Relaxed structures: Pm-3n Nb3Pt(100) on Cmce Bi2TeO6(010)

1 cell of Nb3Pt(100) on 1 of Bi2TeO6(010), with [001] along [100]; the film is strained by +4.2% and +3.9% in the plane and −2.6% along its normal. The learned potential PET-MAD placed the film on the substrate, for up to three pairs of terminations. DFT then relaxed up to 6 Å on each side of the interface, with the rest of the substrate held and the rest of the film rigid, and the same atoms of each slab alone.

The interface (12 Bi, 15 Nb, 36 O, 5 Pt and 6 Te atoms), relaxed in r2SCAN+rVV10:
74
Lattice="5.362 0 0 0 5.3732 0 0 0 51.2" pbc="T T F"
O 1.271 0.973 6.835
O 3.954 1.718 6.832
Bi 2.907 0.309 7.883
Bi 0.225 2.377 7.891
O 5.21 0.562 9.156
O 2.529 2.119 9.159
O 4.227 3.772 10.475
O 1.545 4.286 10.474
Te 5.325 0.004 10.966
Te 2.643 2.679 10.967
O 3.744 1.099 11.432
O 1.063 1.587 11.429
O 2.681 3.08 12.803
O 0 4.98 12.803
Bi 0 2.739 13.817
Bi 2.681 5.321 13.817
O 1.341 1.343 15.123
O 4.021 1.343 15.123
O 1.341 4.03 15.085
O 4.021 4.03 15.085
Bi 0 0.052 16.391
Bi 2.681 2.635 16.391
O 2.681 0.393 17.405
O 0 2.293 17.405
O 1.341 4.03 18.785
O 4.021 4.03 18.785
Te 2.681 0 19.227
Te 0 2.687 19.227
O 1.341 1.343 19.668
O 4.021 1.343 19.668
O 0 3.08 21.048
O 2.681 4.98 21.048
Bi 2.681 2.739 22.062
Bi 0 5.321 22.062
O 1.341 4.03 23.33
O 4.021 4.03 23.33
O 1.341 1.343 23.368
O 4.021 1.343 23.368
Bi 2.681 0.052 24.636
Bi 0 2.635 24.636
O 0 0.393 25.65
O 2.681 2.293 25.65
O 4.417 3.69 26.924
O 1.856 4.433 27.075
Te 2.766 2.794 27.478
Te 0.05 5.289 27.452
O 3.782 1.281 28.07
O 1.137 2.041 28.17
O 3.272 3.451 29.287
Bi 5.123 2.434 29.897
O 0.432 4.417 30.044
Bi 2.288 4.795 30.964
O 1.891 2.767 31.808
O 4.37 3.682 32.617
Nb 3.105 2.292 33.438
Nb 0.471 2.428 33.411
Pt 1.581 5.303 33.599
Nb 4.391 5.033 34.228
Pt 4.549 2.323 35.836
Nb 1.911 3.741 35.776
Nb 1.884 1.107 35.947
Nb 4.52 5.035 36.955
Nb 0.494 2.413 38.332
Nb 3.161 2.418 38.331
Pt 1.822 5.1 38.332
Nb 4.501 5.109 39.574
Pt 4.503 2.421 40.833
Nb 1.819 1.082 40.867
Nb 1.817 3.758 40.862
Nb 4.499 5.108 42.094
Nb 0.482 2.424 43.263
Nb 3.172 2.422 43.266
Pt 1.823 5.1 43.372
Nb 4.509 5.107 44.426

The strained slab of Pm-3n Nb3Pt(100) alone (15 Nb and 5 Pt atoms), relaxed in r2SCAN+rVV10:
20
Lattice="5.362 0 0 0 5.3732 0 0 0 24" pbc="T T F"
Nb 0.538 2.497 6.467
Nb 3.181 2.496 6.468
Pt 1.857 5.178 6.598
Nb 4.539 5.191 7.448
Nb 1.86 1.193 8.918
Pt 4.542 2.518 8.864
Nb 1.859 3.834 8.922
Nb 4.539 5.202 10.057
Nb 0.528 2.506 11.377
Nb 3.195 2.511 11.377
Pt 1.855 5.193 11.378
Nb 4.535 5.202 12.62
Nb 1.853 1.175 13.912
Pt 4.537 2.513 13.878
Nb 1.851 3.851 13.908
Nb 4.533 5.201 15.14
Nb 0.516 2.517 16.309
Nb 3.206 2.514 16.312
Pt 1.857 5.193 16.417
Nb 4.543 5.199 17.472

The interface (12 Bi, 15 Nb, 36 O, 5 Pt and 6 Te atoms), relaxed in r2SCAN+rVV10:
74
Lattice="5.362 0 0 0 5.3732 0 0 0 50.4" pbc="T T F"
O 1.271 0.973 6.857
O 3.954 1.718 6.854
Bi 2.907 0.309 7.905
Bi 0.225 2.377 7.914
O 5.21 0.562 9.179
O 2.529 2.119 9.181
O 4.227 3.772 10.497
O 1.545 4.286 10.496
Te 5.325 0.004 10.988
Te 2.643 2.679 10.989
O 3.744 1.099 11.454
O 1.063 1.587 11.451
O 2.681 3.08 12.825
O 0 4.98 12.825
Bi 0 2.739 13.839
Bi 2.681 5.321 13.839
O 1.341 1.343 15.145
O 4.021 1.343 15.145
O 1.341 4.03 15.107
O 4.021 4.03 15.107
Bi 0 0.052 16.413
Bi 2.681 2.635 16.413
O 2.681 0.393 17.427
O 0 2.293 17.427
O 1.341 4.03 18.807
O 4.021 4.03 18.807
Te 2.681 0 19.249
Te 0 2.687 19.249
O 1.341 1.343 19.69
O 4.021 1.343 19.69
O 0 3.08 21.07
O 2.681 4.98 21.07
Bi 2.681 2.739 22.084
Bi 0 5.321 22.084
O 1.341 1.343 23.39
O 4.021 1.343 23.39
O 1.341 4.03 23.352
O 4.021 4.03 23.352
Bi 2.681 0.052 24.658
Bi 0 2.635 24.658
O 0 0.393 25.672
O 2.681 2.293 25.672
O 4.365 3.726 27.157
O 1.731 4.348 27.256
Te 2.739 2.676 27.529
Te 0.031 5.357 27.516
O 3.798 1.043 27.949
O 1.183 1.568 28.002
O 0.173 4.898 29.413
O 2.817 3.129 29.452
Bi 2.339 5.269 29.853
Bi 4.923 2.34 30.928
O 1.202 0.79 31.71
O 3.083 4.502 32.02
Nb 4.976 5.054 32.387
Nb 2.333 0.85 33.467
Nb 2.332 3.563 33.679
Pt 4.984 2.35 33.784
Nb 5.086 4.993 34.898
Pt 2.348 4.929 36.102
Nb 0.994 2.195 36.171
Nb 3.654 2.235 36.163
Nb 4.99 4.914 37.454
Nb 2.328 0.889 38.666
Pt 5.009 2.225 38.668
Nb 2.321 3.563 38.665
Nb 5.031 4.908 39.983
Nb 3.683 2.231 41.114
Pt 2.381 4.919 41.131
Nb 1.025 2.237 41.154
Nb 5.007 4.89 42.569
Nb 2.098 0.875 43.516
Pt 4.654 2.156 43.478
Nb 2.084 3.54 43.505

The strained slab of Pm-3n Nb3Pt(100) alone (15 Nb and 5 Pt atoms), relaxed in r2SCAN+rVV10:
20
Lattice="5.362 0 0 0 5.3732 0 0 0 24" pbc="T T F"
Nb 5.275 4.764 6.482
Pt 5.275 2.286 7.534
Nb 2.595 1.046 7.638
Nb 2.594 3.793 7.647
Nb 5.287 5.027 8.867
Nb 1.289 2.386 10.077
Nb 3.926 2.39 10.076
Pt 2.608 5.091 10.142
Nb 5.266 5.1 11.421
Nb 2.585 1.047 12.619
Pt 5.267 2.382 12.621
Nb 2.579 3.721 12.618
Nb 5.289 5.066 13.937
Nb 1.282 2.395 15.107
Nb 3.941 2.389 15.068
Pt 2.638 5.077 15.085
Nb 5.265 5.048 16.523
Pt 4.912 2.314 17.431
Nb 2.355 1.033 17.469
Nb 2.342 3.698 17.459
